Relaxed structures from a DFT study of the reaction Si* + TaF5(g) → [1 Ta in Si's place, with 1 F adsorbed]* + SiF4(g) at a top Si atom (originally bonded to 4 O) on amorphous SiO2 with 1.4 free OH per nm²

They can include metastable forms and reference structures, such as a clean host or a free molecule. Learned potentials proposed many of the starting structures, and made any amorphous part.

A slab (FH8O58Si28Ta), relaxed in r2SCAN+rVV10 with the first 34 atoms held:
96
Lattice="12.0481 0 0 -0.1842 12.0409 0 0 0 30" pbc="T T F"
H 6.495 8.504 6
H 1.397 2.37 6.221
H 5.891 4.253 6.189
H 11.44 11.547 6.235
O 0.269 11.591 6.618
O 0.771 2.226 6.933
O 8.161 3.645 7.092
H 10.633 4.226 7.212
Si 6.606 3.958 7.436
Si 6.571 8.685 7.449
Si 0.771 0.764 7.654
O 7.192 10.182 7.744
H 2.94 4.14 7.884
Si 9.444 3.98 8.027
O 5.941 2.668 8.148
O 7.549 7.546 8.092
O 5.076 8.57 8.086
O 2.237 0.405 8.21
O 6.488 5.182 8.481
O 9.145 0.083 8.704
O 11.695 0.874 8.784
O 9.067 5.368 8.81
O 3.884 10.753 8.875
O 9.703 2.679 8.951
Si 7.654 6.183 8.968
Si 7.948 10.878 9.001
Si 3.326 0.06 9.346
Si 10.2 1.178 9.301
Si 4.285 9.267 9.312
O 8.806 9.659 9.647
O 2.968 8.441 9.835
O 6.863 11.426 10.101
O 5.329 9.28 10.562
O 2.308 11.819 10.685
Si 3.055 4.291 9.37
O 3.113 5.885 9.532
O 4.474 1.137 9.641
Si 5.376 2.457 9.628
O 4.424 3.691 10.028
O 1.827 3.659 10.236
O 6.715 2.351 10.535
O 7.33 6.414 10.533
Si 2.855 7.038 10.608
O 10.401 1.081 10.878
O 1.396 6.782 11.281
Si 9.123 9.451 11.26
O 9.125 3.194 11.636
O 10.573 10.043 11.648
O 4.086 7.113 11.671
Si 7.067 11.54 11.7
Si 7.705 2.449 11.781
O 11.791 3.221 11.762
Si 1.359 3.359 11.769
O 8.976 7.924 11.781
Si 10.485 2.306 11.946
Si 7.649 6.991 12.011
Si 5.012 8.43 11.95
O 7.989 10.289 12.076
Si 2.005 0.304 12.152
O 8.161 0.851 12.162
O 2.026 1.945 12.24
O 0.3 11.86 12.439
O 6.422 7.924 12.525
O 5.763 11.814 12.609
O 1.721 4.657 12.724
Si 1.198 6.222 12.804
O 4.216 9.404 12.943
Si 11.29 10.736 12.944
O 6.877 2.996 13.011
O 7.827 5.815 13.101
O 2.824 11.696 13.248
O 10.38 1.597 13.361
O 11.758 6.182 13.493
O 0.145 9.569 13.637
O 1.939 7.403 13.655
Si 9.162 0.566 13.939
O 10.072 11.305 13.909
Si 3.588 10.464 13.987
Si 6.021 12.012 14.263
O 7.612 11.639 14.394
Si 1.25 8.672 14.456
Si 7.157 2.634 14.581
Si 7.881 5.517 14.722
O 8.564 1.873 14.822
O 6.004 1.491 14.854
O 2.482 9.653 14.876
O 4.834 11.073 14.865
O 9.477 5.475 15.04
O 7.177 4.117 15.217
Ta 11.001 6.617 15.196
O 9.734 8.056 15.204
H 10.043 8.969 15.244
O 7.128 6.674 15.556
H 7.59 7.519 15.571
O 0.356 7.939 15.583
F 11.557 5.697 16.71

A slab (FH8O58Si28Ta), relaxed in r2SCAN+rVV10 with the first 34 atoms held:
96
Lattice="12.0481 0 0 -0.1842 12.0409 0 0 0 30" pbc="T T F"
H 6.495 8.504 6
H 1.397 2.37 6.221
H 5.891 4.253 6.189
H 11.44 11.547 6.235
O 0.269 11.591 6.618
O 0.771 2.226 6.933
O 8.161 3.645 7.092
H 10.633 4.226 7.212
Si 6.606 3.958 7.436
Si 6.571 8.685 7.449
Si 0.771 0.764 7.654
O 7.192 10.182 7.744
H 2.94 4.14 7.884
Si 9.444 3.98 8.027
O 5.941 2.668 8.148
O 7.549 7.546 8.092
O 5.076 8.57 8.086
O 2.237 0.405 8.21
O 6.488 5.182 8.481
O 9.145 0.083 8.704
O 11.695 0.874 8.784
O 9.067 5.368 8.81
O 3.884 10.753 8.875
O 9.703 2.679 8.951
Si 7.654 6.183 8.968
Si 7.948 10.878 9.001
Si 3.326 0.06 9.346
Si 10.2 1.178 9.301
Si 4.285 9.267 9.312
O 8.806 9.659 9.647
O 2.968 8.441 9.835
O 6.863 11.426 10.101
O 5.329 9.28 10.562
O 2.308 11.819 10.685
Si 3.048 4.294 9.369
O 3.105 5.888 9.532
O 4.472 1.14 9.64
Si 5.37 2.462 9.627
O 4.419 3.696 10.025
O 1.823 3.66 10.237
O 6.702 2.37 10.541
O 7.317 6.42 10.528
Si 2.845 7.04 10.609
O 10.405 1.084 10.878
O 1.387 6.787 11.282
Si 9.123 9.456 11.265
O 9.122 3.202 11.618
O 4.082 7.115 11.669
O 10.571 10.031 11.671
Si 7.07 11.549 11.699
Si 7.707 2.452 11.775
O 11.784 3.23 11.755
Si 1.352 3.363 11.77
O 8.965 7.926 11.784
Si 10.48 2.314 11.939
Si 5.009 8.43 11.946
Si 7.647 6.987 12.001
O 8.159 0.859 12.141
O 7.98 10.287 12.075
Si 1.999 0.302 12.152
O 2.014 1.945 12.24
O 0.302 11.847 12.449
O 6.408 7.896 12.546
O 5.764 11.825 12.608
O 1.71 4.663 12.725
Si 1.187 6.233 12.811
O 6.903 2.997 13.023
O 4.237 9.406 12.952
Si 11.295 10.719 12.972
O 7.829 5.791 13.073
O 2.833 11.701 13.243
O 10.368 1.624 13.361
O 11.76 6.218 13.514
O 1.968 7.405 13.645
O 0.174 9.559 13.643
O 10.087 11.328 13.913
Si 9.184 0.571 13.961
Si 3.599 10.474 13.985
Si 6.03 12.024 14.26
O 7.619 11.653 14.384
Si 1.278 8.668 14.46
Si 7.178 2.631 14.591
Si 7.956 5.487 14.681
O 6.014 1.501 14.861
O 8.579 1.871 14.856
O 2.511 9.653 14.88
O 4.846 11.081 14.865
O 9.525 5.446 15.027
O 7.201 4.13 15.216
H 6.499 7.13 15.234
Ta 11.036 6.645 15.256
O 9.833 8.081 15.359
O 7.354 6.778 15.49
H 8.875 7.922 15.458
O 0.435 7.91 15.606
F 11.529 5.7 16.777

A slab (FH8O58Si28Ta), relaxed in r2SCAN+rVV10 with the first 34 atoms held:
96
Lattice="12.0481 0 0 -0.1842 12.0409 0 0 0 30" pbc="T T F"
H 6.495 8.504 6
H 1.397 2.37 6.221
H 5.891 4.253 6.189
H 11.44 11.547 6.235
O 0.269 11.591 6.618
O 0.771 2.226 6.933
O 8.161 3.645 7.092
H 10.633 4.226 7.212
Si 6.606 3.958 7.436
Si 6.571 8.685 7.449
Si 0.771 0.764 7.654
O 7.192 10.182 7.744
H 2.94 4.14 7.884
Si 9.444 3.98 8.027
O 5.941 2.668 8.148
O 7.549 7.546 8.092
O 5.076 8.57 8.086
O 2.237 0.405 8.21
O 6.488 5.182 8.481
O 9.145 0.083 8.704
O 11.695 0.874 8.784
O 9.067 5.368 8.81
O 3.884 10.753 8.875
O 9.703 2.679 8.951
Si 7.654 6.183 8.968
Si 7.948 10.878 9.001
Si 3.326 0.06 9.346
Si 10.2 1.178 9.301
Si 4.285 9.267 9.312
O 8.806 9.659 9.647
O 2.968 8.441 9.835
O 6.863 11.426 10.101
O 5.329 9.28 10.562
O 2.308 11.819 10.685
Si 2.975 4.305 9.365
O 3.028 5.897 9.541
Si 5.338 2.506 9.63
O 4.475 1.148 9.651
O 4.339 3.708 10.002
O 1.748 3.675 10.244
O 7.359 6.41 10.54
O 6.607 2.606 10.622
Si 2.84 7.053 10.627
O 10.477 1.09 10.87
O 1.396 6.83 11.346
Si 9.121 9.482 11.283
O 9.156 3.231 11.577
O 4.09 7.121 11.669
Si 7.094 11.595 11.678
Si 7.727 2.483 11.754
Si 1.352 3.367 11.798
O 8.99 7.947 11.795
O 10.548 10.096 11.763
O 8.141 0.91 11.872
Si 10.462 2.303 11.935
O 11.791 3.202 11.889
Si 5.035 8.427 11.947
Si 7.677 6.989 12.017
O 7.981 10.318 12.082
Si 2.047 0.317 12.162
O 2.06 1.959 12.238
O 6.437 7.904 12.519
O 0.348 11.874 12.506
O 5.821 11.875 12.643
O 1.737 4.67 12.741
Si 1.241 6.242 12.862
O 4.277 9.422 12.951
Si 11.369 10.729 13.027
O 7.859 5.803 13.11
O 7.14 2.906 13.165
O 2.897 11.723 13.244
O 10.273 1.564 13.34
O 11.821 6.237 13.592
O 0.254 9.54 13.633
O 2.039 7.391 13.715
Si 3.677 10.499 13.987
Si 9.343 0.526 14.213
O 10.275 11.309 14.158
Si 6.301 0.007 14.273
O 7.735 11.678 14.329
Si 1.368 8.683 14.488
Si 7.394 2.581 14.735
Si 7.937 5.543 14.73
O 2.582 9.691 14.893
O 4.927 11.105 14.871
O 6.188 1.479 14.984
O 9.511 5.637 15.11
O 8.763 1.779 15.168
O 7.396 4.092 15.308
Ta 11.062 6.747 15.279
O 9.868 8.22 15.281
H 10.174 9.135 15.3
O 7.042 6.702 15.411
O 0.487 7.994 15.651
H 7.303 7.061 16.26
F 11.525 5.865 16.85

A slab (FH8O58Si28Ta), relaxed in r2SCAN+rVV10 with the first 34 atoms held:
96
Lattice="12.0481 0 0 -0.1842 12.0409 0 0 0 30" pbc="T T F"
H 6.495 8.504 6
H 1.397 2.37 6.221
H 5.891 4.253 6.189
H 11.44 11.547 6.235
O 0.269 11.591 6.618
O 0.771 2.226 6.933
O 8.161 3.645 7.092
H 10.633 4.226 7.212
Si 6.606 3.958 7.436
Si 6.571 8.685 7.449
Si 0.771 0.764 7.654
O 7.192 10.182 7.744
H 2.94 4.14 7.884
Si 9.444 3.98 8.027
O 5.941 2.668 8.148
O 7.549 7.546 8.092
O 5.076 8.57 8.086
O 2.237 0.405 8.21
O 6.488 5.182 8.481
O 9.145 0.083 8.704
O 11.695 0.874 8.784
O 9.067 5.368 8.81
O 3.884 10.753 8.875
O 9.703 2.679 8.951
Si 7.654 6.183 8.968
Si 7.948 10.878 9.001
Si 3.326 0.06 9.346
Si 10.2 1.178 9.301
Si 4.285 9.267 9.312
O 8.806 9.659 9.647
O 2.968 8.441 9.835
O 6.863 11.426 10.101
O 5.329 9.28 10.562
O 2.308 11.819 10.685
Si 3.054 4.291 9.368
O 3.116 5.886 9.526
O 4.473 1.138 9.64
Si 5.374 2.459 9.628
O 4.422 3.693 10.027
O 1.826 3.66 10.235
O 6.708 2.362 10.54
O 7.33 6.414 10.534
Si 2.858 7.037 10.604
O 10.404 1.084 10.879
O 1.4 6.778 11.276
Si 9.123 9.455 11.263
O 9.124 3.202 11.622
O 4.089 7.112 11.668
O 10.572 10.037 11.654
Si 7.068 11.545 11.699
Si 7.707 2.454 11.778
O 11.789 3.227 11.759
Si 1.358 3.356 11.767
O 8.973 7.927 11.789
Si 10.482 2.313 11.942
Si 5.011 8.431 11.949
Si 7.647 6.993 12.01
O 7.986 10.291 12.074
Si 1.999 0.299 12.152
O 8.158 0.858 12.152
O 2.02 1.941 12.239
O 0.299 11.852 12.445
O 6.42 7.923 12.529
O 5.759 11.818 12.604
O 1.727 4.653 12.723
Si 1.207 6.218 12.798
O 4.216 9.402 12.944
O 6.896 3.002 13.019
Si 11.287 10.726 12.957
O 7.828 5.824 13.108
O 2.823 11.694 13.248
O 10.368 1.621 13.363
O 11.761 6.184 13.475
O 0.156 9.555 13.627
O 1.948 7.395 13.654
Si 9.17 0.569 13.948
O 10.076 11.324 13.9
Si 3.588 10.464 13.986
Si 6.021 12.016 14.258
O 7.61 11.645 14.385
Si 1.253 8.667 14.454
Si 7.166 2.631 14.588
Si 7.885 5.513 14.725
O 8.568 1.867 14.845
O 6.004 1.495 14.852
O 2.488 9.647 14.878
O 4.835 11.075 14.863
O 9.484 5.469 15.032
O 7.185 4.116 15.228
Ta 11.017 6.599 15.185
F 9.805 8.044 15.29
H 7.485 7.548 15.523
O 7.123 6.659 15.569
O 0.38 7.916 15.588
O 11.636 5.59 16.649
H 0.367 5.871 17.137
